Relaxed structures: amorphous Zr72Nb28 oxide

A learned potential made each cell by melting and quenching, and DFT then relaxed it at 0 K.

A cell of the glass, with its volume free (Nb8O66Zr23), relaxed in r2SCAN+rVV10:
97
Lattice="10.6018 0 0 0 10.6018 0 0 0 10.6018" pbc="T T T"
O 7.879 10.504 0.119
O 5.452 8.973 0.291
O 2.257 2.893 0.403
O 9.685 8.188 0.639
O 7.859 3.883 0.725
O 2.41 5.889 0.733
O 1.453 9.486 0.829
Nb 6.19 0.097 0.93
O 7.638 6.704 0.875
Zr 1.124 7.422 0.87
O 10.146 2.96 1.054
Zr 6.332 5.148 1.178
Zr 9.928 10.267 1.301
O 4.335 4.29 1.414
O 3.941 0.056 1.688
Nb 1.284 2.599 1.864
O 6.284 1.734 1.997
O 5.099 6.746 2.117
O 1.003 0.68 2.279
O 8.79 0.911 2.358
O 2.637 7.987 2.403
Zr 8.919 7.048 2.517
Zr 8.34 2.974 2.575
O 1.658 4.278 2.636
O 0.339 6.683 2.562
Nb 2.602 9.939 2.585
Zr 3.152 5.842 2.709
O 6.559 9.734 2.664
Zr 4.892 2.859 2.944
O 6.574 4.083 2.901
O 9.007 5.041 2.856
O 9.528 9.049 3.022
O 2.877 2.057 3.241
Nb 5.597 8.082 3.352
O 7.316 7.545 3.748
O 10.171 3.044 3.75
O 4.299 4.635 3.929
Zr 0.274 5.053 4.006
O 4.208 9.461 3.951
Zr 8.265 10.246 4.039
O 7.712 1.882 4.504
O 2.113 5.921 4.483
O 9.938 0.622 4.712
O 2.037 10.213 4.677
O 4.97 2.038 4.785
O 4.722 7.216 4.811
O 9.6 6.483 4.892
Zr 2.923 1.563 5.201
O 6.652 9.857 5.421
Zr 9.596 2.473 5.658
Zr 3.913 5.281 5.777
Zr 3.667 8.854 5.905
O 8.978 9.14 5.877
Zr 6.404 1.2 6.042
O 0.023 4.36 6.038
Zr 0.249 10.026 5.988
O 2.924 3.451 6.122
O 1.017 1.748 6.192
O 8.089 4.036 6.443
O 4.096 0.351 6.508
Nb 9.011 5.736 6.484
O 3.079 6.942 6.648
O 7.542 6.905 6.611
O 8.391 1.329 6.863
O 5.401 5.004 7.007
Nb 7.344 8.774 7.104
O 1.773 8.994 7.068
O 5.217 8.519 7.211
O 5.774 2.277 7.603
O 10.142 6.661 7.732
O 10.475 0.017 7.814
Zr 1.723 3.077 7.807
Zr 1.549 6.87 7.912
O 6.717 10.443 8.02
Zr 6.64 4.033 8.176
O 2.212 1.19 8.534
O 2.014 5.027 8.528
O 8.739 8.908 8.48
Zr 4.297 1.116 8.554
Zr 8.647 0.633 8.794
O 3.636 3.112 8.768
O 10.546 3.191 8.761
O 8.264 5.224 8.842
O 6.737 7.614 8.958
O 3.601 9.719 9.067
O 8.1 2.581 9.204
Nb 4.926 8.258 9.219
Zr 1.371 10.076 9.157
O 3.883 6.773 9.396
O 1.181 7.996 9.455
Zr 8.679 7.178 9.661
O 5.643 4.725 9.872
O 10.377 0.453 10.12
Nb 9.416 3.954 10.057
Zr 3.548 4.658 10.064
O 5.302 1.111 10.236
O 10.146 5.689 10.444

A cell of the glass, with its volume free (Nb10O71Zr23), relaxed in r2SCAN+rVV10:
104
Lattice="10.9085 0 0 0 10.9085 0 0 0 10.9085" pbc="T T T"
O 6.916 1.809 0.134
Zr 4.869 2.352 0.065
O 9.859 8.651 0.119
O 0.303 10.802 0.141
O 1.472 2.558 0.162
Nb 9.807 6.489 0.413
Zr 8.257 9.814 0.394
Nb 8.167 3.429 0.509
O 1.878 8.231 0.592
O 9.64 4.627 0.776
Zr 2.475 4.373 0.911
O 4.027 9.422 0.939
Nb 3.721 7.559 1.044
O 9.397 1.925 1.093
O 7.899 7.105 1.274
O 5.387 6.3 1.368
Zr 0.429 1.567 1.553
Zr 0.457 9.132 1.626
O 6.721 9.453 1.705
O 4.428 1.197 1.794
O 4.223 3.734 1.769
O 10.475 7.113 2.127
O 9.161 10.468 2.119
O 2.881 5.995 2.255
O 1.238 3.414 2.425
O 7.764 3.396 2.408
Zr 4.993 10.213 2.448
O 1.303 10.87 2.514
Zr 8.454 1.385 3.017
O 4.496 7.924 2.992
Zr 7.268 7.972 3.123
Zr 4.647 5.602 3.25
O 6.376 1.014 3.413
Zr 4.59 2.39 3.493
O 1.052 8.458 3.532
O 10.364 1.901 3.602
O 6.636 6.222 3.714
O 5.76 3.925 3.943
O 9.338 5.345 4.047
O 3.75 10.294 4.052
Zr 10.791 6.868 4.238
Nb 7.738 4.427 4.338
O 8.863 8.199 4.289
O 6.157 9.362 4.281
Zr 1.131 3.282 4.43
O 3.122 3.591 4.413
Zr 1.72 10.25 4.523
O 8.45 0.221 4.865
O 8.285 2.753 4.857
O 1.157 5.392 4.954
O 10.65 10.151 4.998
O 4.088 6.373 5.128
O 1.366 1.301 5.187
Zr 4.302 8.516 5.212
O 4.693 1.523 5.312
Zr 6.387 0.233 5.427
Zr 10.134 1.186 5.736
O 2.498 8.865 5.813
Nb 9.244 9.216 5.993
O 7.168 5.102 6.073
O 10.458 7.638 6.141
O 10.771 3.157 6.179
O 6 7.726 6.363
Zr 2.674 5.348 6.486
O 4.709 4.448 6.607
O 7.543 9.983 6.746
O 6.551 1.6 6.941
O 4.97 9.947 6.872
Nb 5.742 5.982 6.978
Zr 4.648 2.529 7.054
O 10.098 10.446 7.255
O 9.047 1.787 7.436
O 2.623 3.524 7.404
O 9.392 5.202 7.471
O 3.295 1.102 7.659
O 1.267 6.246 7.704
O 8.662 8.188 7.728
O 3.784 6.574 7.758
Nb 9.888 3.496 7.91
Zr 6.71 8.764 8.117
Zr 10.159 6.882 8.208
O 6.42 6.434 8.633
O 0.861 0.823 8.683
Nb 4.147 10.631 8.662
Zr 7.413 1.459 8.79
O 0.519 8.649 8.782
O 0.449 3.605 8.946
O 3.142 9.167 8.914
O 5.544 2.472 8.951
Zr 2.136 2.388 9.086
Zr 2.297 7.276 9.14
O 6.052 10.58 9.121
Nb 10.719 10.342 9.212
O 8.56 3.126 9.432
O 8.782 10.87 9.599
O 8.638 6.43 9.83
O 3.656 0.924 10.124
O 0.29 6.448 10.072
O 7.194 8.478 10.097
O 3.501 3.617 10.154
O 4.847 7.52 10.311
O 2.833 6.065 10.668
Nb 6.569 6.643 10.719
O 6.8 4.658 10.879

A cell of the glass, with its volume free (Nb8O66Zr23), relaxed in r2SCAN+rVV10:
97
Lattice="10.5181 0 0 0 10.5181 0 0 0 10.5181" pbc="T T T"
O 2.448 5.683 0.022
Zr 6.087 4.647 0.095
O 7.383 6.317 0.154
O 6.677 8.797 0.365
O 2.755 8.16 0.531
O 8.229 0.641 0.619
O 3.148 1.391 0.632
O 1.748 3.587 0.693
O 9.468 8.808 0.775
O 4.725 10.194 0.964
O 6.102 1.929 1.084
O 1.214 10.197 1.123
Zr 4.692 8.136 1.224
O 10.226 1.904 1.316
O 9.727 4.499 1.319
Zr 0.835 7.952 1.362
Zr 8.029 7.572 1.586
Zr 8.37 2.757 1.694
O 4.712 5.451 1.669
Nb 2.837 4.865 1.832
Zr 1.609 1.95 1.97
O 6.855 4.271 2.046
Nb 4.619 1.433 2.12
Zr 9.644 10.491 2.057
O 3.703 3.149 2.224
O 1.482 6.18 2.381
O 9.556 6.792 2.614
O 6.087 7.687 2.63
O 3.226 8.673 2.98
O 1.429 3.837 3.117
Nb 10.346 4.963 3.096
O 0.4 8.904 3.109
O 3.013 0.908 3.225
O 8.432 1.271 3.178
O 8.28 9.04 3.154
O 5.603 0.304 3.549
Nb 5.627 4.776 3.533
O 0.532 0.883 3.596
O 9.29 3.517 3.665
O 5.537 2.821 3.762
O 3.858 5.521 3.847
Nb 2.192 9.817 3.974
O 7.033 5.638 4.311
Zr 6.485 8.935 4.258
Zr 9.703 8.135 4.724
O 10.004 5.945 4.756
Zr 9.695 1.744 4.966
Nb 5.921 1.577 5.184
O 4.915 8.052 5.152
O 0.998 8.971 5.363
O 9.055 10.283 5.405
O 7.757 7.842 5.504
O 3.229 10.038 5.55
O 7.56 2.177 5.696
O 1.928 5.706 5.7
Zr 3.844 6.381 5.82
O 5.305 4.873 5.872
O 0.279 3.449 6.011
O 6.27 10.266 5.97
O 0.983 1.002 6.272
Zr 7.15 5.97 6.441
O 4.795 2.136 6.488
Nb 0.319 5.31 6.461
O 10.253 7.315 6.66
O 8.729 4.791 6.895
O 3.028 7.957 7.086
Zr 4.71 9.235 7.093
Zr 8.153 0.026 7.23
Zr 1.623 9.748 7.161
O 9.332 1.739 7.281
O 5.614 7.22 7.337
Nb 0.869 2.185 7.785
Zr 4.463 3.747 7.816
O 3.613 5.546 7.773
O 2.431 3.132 7.882
O 9.678 9.567 8.034
O 3.359 10.507 8.044
O 6.491 4.584 8.209
O 8.134 7.022 8.22
Zr 8.161 3.252 8.279
O 0.812 5.838 8.311
O 6.635 9.554 8.405
O 7.095 1.466 8.551
Zr 10.012 7.669 8.621
O 1.206 0.756 8.936
O 10.228 3.434 8.884
O 1.462 8.585 8.982
Zr 3.062 7.032 9.073
Zr 6.469 7.584 9.172
O 4.374 8.714 9.29
O 4.68 3.531 9.743
O 4.934 6.536 10.089
Zr 2.717 10.194 10.116
Zr 6.579 0.323 10.239
Zr 0.513 4.793 10.182
O 7.836 3.486 10.255
O 10.425 6.717 10.477

A cell of the glass, with its volume free (Nb10O71Zr23), relaxed in r2SCAN+rVV10:
104
Lattice="11.0387 0 0 0 11.0387 0 0 0 11.0387" pbc="T T T"
Nb 8.398 2.12 0.035
O 8.511 4.053 0.031
Zr 1.871 3.007 0.231
O 3.903 2.071 0.325
Nb 10.027 5.27 0.286
Nb 2.973 6.498 0.285
Zr 6.224 6.024 0.362
O 0.612 9.674 0.448
O 9.052 0.317 0.568
O 10.329 7.252 0.721
O 0.125 3.905 0.811
O 6.478 10.023 1.106
O 3.025 10.577 1.212
Zr 4.972 0.304 1.268
Nb 4.701 3.574 1.537
O 4.452 5.622 1.673
O 2.217 7.039 1.89
O 8.766 9.237 2.013
O 8.674 2.256 2.086
O 9.222 5.515 2.108
O 2.693 3.309 2.162
O 6.549 4.529 2.173
O 6.53 7.215 2.182
Nb 1.387 10.132 2.166
O 5.505 1.988 2.252
Zr 9.17 0.352 2.726
O 0.312 0.501 2.654
Zr 9.747 7.481 2.683
O 0.342 8.662 2.882
Zr 6.695 9.067 3.072
O 5.009 10.308 3.134
Zr 8.119 3.936 3.335
Zr 5.547 6.004 3.612
O 2.454 9.582 3.679
O 4.551 4.055 3.754
Zr 1.933 7.454 3.9
O 2.657 1.391 4.039
O 3.898 7.128 4.028
O 7.738 10.607 3.959
O 10.992 6.544 4.107
Nb 2.857 3.35 4.151
O 8.729 8.178 4.342
O 2.039 5.194 4.365
O 7.391 5.556 4.442
O 0.779 3.002 4.531
O 9.878 0.567 4.628
O 7.594 2.52 4.679
O 6.103 7.951 4.684
O 9.553 4.454 4.761
Zr 3.932 10.951 4.784
Zr 0.754 0.955 5.189
Nb 0.287 4.806 5.176
O 5.189 1.386 5.317
Zr 8.755 6.561 5.695
Zr 8.947 9.911 5.672
O 5.095 5.747 6.005
Zr 4.564 7.723 6.016
O 2.421 7.899 5.971
O 3.12 3.178 6.07
O 10.936 9.839 6.058
O 2.286 10.884 6.062
Nb 6.798 1.697 6.169
O 4.822 9.808 6.213
O 10.565 6.135 6.56
O 7.863 0.222 6.673
O 0.883 4.176 6.894
O 8.573 8.304 6.935
O 0.391 1.611 6.999
Zr 1.505 9.314 7.169
O 6.928 3.191 7.302
O 7.795 5.924 7.261
Zr 6.029 4.959 7.578
O 5.725 7.907 7.769
Nb 2.628 3.571 7.852
O 5.622 0.947 7.963
O 2.559 5.418 8.277
Zr 5.282 10.001 8.29
O 4.54 3.763 8.379
Zr 0.503 5.646 8.355
O 0.69 7.732 8.395
O 3.263 9.582 8.378
Zr 7.603 7.521 8.693
O 2.941 1.899 8.829
Zr 0.262 1.443 8.941
O 0.866 10.46 8.852
O 0.975 3.456 9.257
O 6.485 5.84 9.341
O 7.043 9.535 9.286
O 9.446 1.9 9.535
Zr 4.964 2.11 9.506
O 9.765 5.81 9.483
O 9.641 8.849 9.728
O 4.558 10.946 10.149
Zr 2.513 10.386 10.164
Nb 0.27 8.124 10.28
O 0.995 6.173 10.464
O 2.31 8.306 10.472
O 1.309 1.144 10.736
O 6.708 1.525 10.678
O 4.637 7.148 10.764
O 7.674 7.472 10.837
O 5.609 3.911 10.939
O 3.034 4.606 10.915
Zr 8.143 9.526 11.009

A cell of the glass, with its volume free (Nb8O66Zr23), relaxed in r2SCAN+rVV10:
97
Lattice="10.711 0 0 0 10.711 0 0 0 10.711" pbc="T T T"
O 5.831 7.702 0.02
Zr 5.642 1.996 0.105
O 3.989 3.138 0.158
Zr 8.706 0.994 0.421
Nb 0.988 1.536 0.43
O 7.656 9.921 0.436
Zr 1.211 9.089 0.641
O 4.613 5.622 0.659
O 10.514 10.614 0.845
O 2.296 0.292 0.99
O 8.199 7.096 1.183
Nb 3.142 4.308 1.326
O 7.279 1.927 1.514
O 1.587 3.064 1.521
Zr 4.023 7.457 1.473
O 10.038 2.23 1.55
Nb 7.094 8.62 1.575
O 10.323 5.203 1.741
O 5.004 1.129 1.943
O 5.23 9.023 2.039
O 2.501 6.053 2.066
O 0.153 8.174 2.124
O 2.558 8.786 2.315
Nb 10.683 3.518 2.8
Zr 3.597 10.609 2.791
O 3.911 3.997 2.894
Zr 8.761 6.097 2.879
O 7.725 9.965 3.057
Zr 6.562 1.075 3.364
O 4.637 6.609 3.42
O 7.212 7.572 3.451
O 2.663 1.365 3.638
O 7.059 5.179 3.737
O 9.26 4.247 3.782
Zr 1.051 8.428 3.883
O 1.363 4.163 3.974
O 0.09 2.053 4.099
O 8.256 1.879 4.317
Zr 2.99 5.44 4.271
O 5.138 10.561 4.269
O 9.638 7.021 4.432
O 10.229 9.64 4.526
O 5.9 2.602 4.578
O 2.684 9.527 4.701
Nb 5.935 6.431 4.805
Zr 8.354 8.741 4.762
O 1.444 6.704 4.864
Zr 7.689 3.694 5.111
Zr 1.903 2.366 5.16
Zr 9.736 0.789 5.295
O 3.393 3.865 5.494
O 4.063 6.647 5.791
O 7.977 10.398 5.846
O 5.984 4.915 5.93
O 6.75 7.795 5.904
Zr 4.046 10.337 5.991
O 0.878 0.689 6.161
O 3.363 1.419 6.257
Zr 4.983 2.802 6.425
O 8.906 4.847 6.365
Zr 10.56 6.217 6.425
O 9.265 7.896 6.801
O 5.644 0.817 6.863
O 9.331 1.884 7.039
O 7.051 2.946 7.14
O 1.174 3.019 7.238
O 1.818 5.446 7.251
O 1.072 7.843 7.319
Zr 3.155 7.077 7.489
Zr 7.505 0.795 7.646
O 3.665 9.182 7.658
Zr 7.444 7.899 7.937
O 9.546 10.347 7.965
Zr 0.413 1.177 8.088
O 3.949 3.191 8.156
O 5.252 7.359 8.301
Zr 8.27 4.286 8.399
O 10.086 5.672 8.362
O 6.663 9.654 8.436
Nb 2.318 3.943 8.487
Nb 10.464 8.73 8.479
O 7.276 6.017 8.672
O 3.72 5.582 8.853
O 1.001 10.073 9.211
O 8.892 8.143 9.319
Zr 4.801 9.263 9.415
O 1.817 2.1 9.503
O 7.415 1.535 9.585
Nb 5.476 5.802 9.638
O 6.211 4.078 9.686
O 10.125 1.689 9.818
O 4.844 0.415 9.97
O 0.518 7.635 10.086
O 9.079 4.259 10.18
O 1.562 4.74 10.151
Zr 10.494 5.684 10.382
O 3.219 8.388 10.512

A cell of the glass, with its volume free (Nb10O71Zr23), relaxed in r2SCAN+rVV10:
104
Lattice="10.9554 0 0 0 10.9554 0 0 0 10.9554" pbc="T T T"
Zr 8.442 8.156 0.218
O 8.011 10.053 0.174
Zr 10.454 5.176 0.363
O 4.629 6.538 0.441
O 4.431 0.884 0.545
O 2.088 1.805 0.498
O 2.658 8.659 0.642
Zr 6.384 0.076 0.659
O 8.615 3.947 0.709
O 0.03 3.178 0.822
O 3.496 4.251 0.968
O 1.012 10.498 0.972
O 10.317 8.604 1.118
O 7.498 1.743 1.28
Zr 2.951 10.868 1.497
O 10.005 0.786 1.551
O 1.225 5.314 1.719
Zr 1.839 3.217 2.014
O 7.619 7.613 2.004
Zr 9.329 2.614 2.213
O 9.799 6.043 2.287
O 5.686 10.227 2.293
Zr 4.297 6.033 2.382
Nb 10.389 10.072 2.422
O 6.196 5.369 2.606
O 2.57 1.476 2.91
O 4.892 7.834 3.07
O 8.736 9.801 3.057
Nb 7.905 5.937 3.156
Nb 0.704 6.474 3.179
O 0.181 3.169 3.321
O 8.439 4.025 3.34
O 2.563 7.016 3.34
O 2.91 9.9 3.358
O 3.441 4.349 3.526
Zr 6.787 9.087 3.497
O 0.055 8.253 3.609
O 0.401 10.747 3.983
O 9.243 1.853 4.3
O 7.109 7.239 4.412
Nb 3.716 8.462 4.545
Zr 2.146 0.665 4.724
O 0.446 5.524 4.668
O 7.18 10.946 4.726
O 4.678 1.944 4.926
Zr 9.942 3.94 4.956
O 8.697 5.627 5.042
O 5.388 9.3 5.012
Nb 4.191 3.761 5.147
O 5.795 4.599 5.309
O 2.23 2.497 5.548
Zr 0.184 9.112 5.492
O 4.224 6.897 5.581
Zr 5.482 0.332 5.815
Nb 8.474 1.061 5.835
O 3.474 10.475 5.755
O 2.131 8.275 5.925
O 9.373 10.216 5.952
Zr 6.991 6.189 6.228
O 8.741 3.145 6.433
O 1.054 10.616 6.586
O 6.873 1.431 6.746
O 0.141 3.553 6.763
O 3.37 4.506 6.756
O 6.751 8.121 6.948
O 10.399 8.209 7.079
Zr 3.023 6.664 7.251
O 9.612 1.114 7.541
Zr 2.026 3.031 7.51
O 1.184 5.983 7.484
O 8.567 6.082 7.688
Zr 2.724 10.025 7.706
O 2.977 1.255 7.772
O 5.885 5.69 7.882
O 5.057 10.726 7.866
O 4.236 8.346 8.079
Zr 9.721 9.994 8.061
Nb 9.78 3.001 8.15
Nb 6.259 9.106 8.41
O 7.753 10.186 8.396
Zr 10.538 6.6 8.472
O 7.994 3.673 8.824
O 1.899 8.342 8.816
O 0.668 2.333 8.93
O 10.391 4.578 9.244
Zr 7.312 5.664 9.23
O 3.649 3.21 9.293
O 3.433 6.07 9.265
Zr 4.244 1.12 9.433
O 9.816 8.427 9.48
O 0.164 10.574 9.461
O 6.893 7.688 9.671
O 2.952 10.526 9.714
O 6.285 1.476 9.884
O 9.272 1.906 9.986
Zr 3.891 8.079 10.191
Nb 4.249 4.698 10.298
O 5.348 9.556 10.278
O 6.112 4.294 10.447
O 0.514 6.703 10.389
Nb 7.618 2.733 10.511
Zr 0.81 8.851 10.524
O 8.829 6.226 10.552
Zr 0.296 1.279 10.684
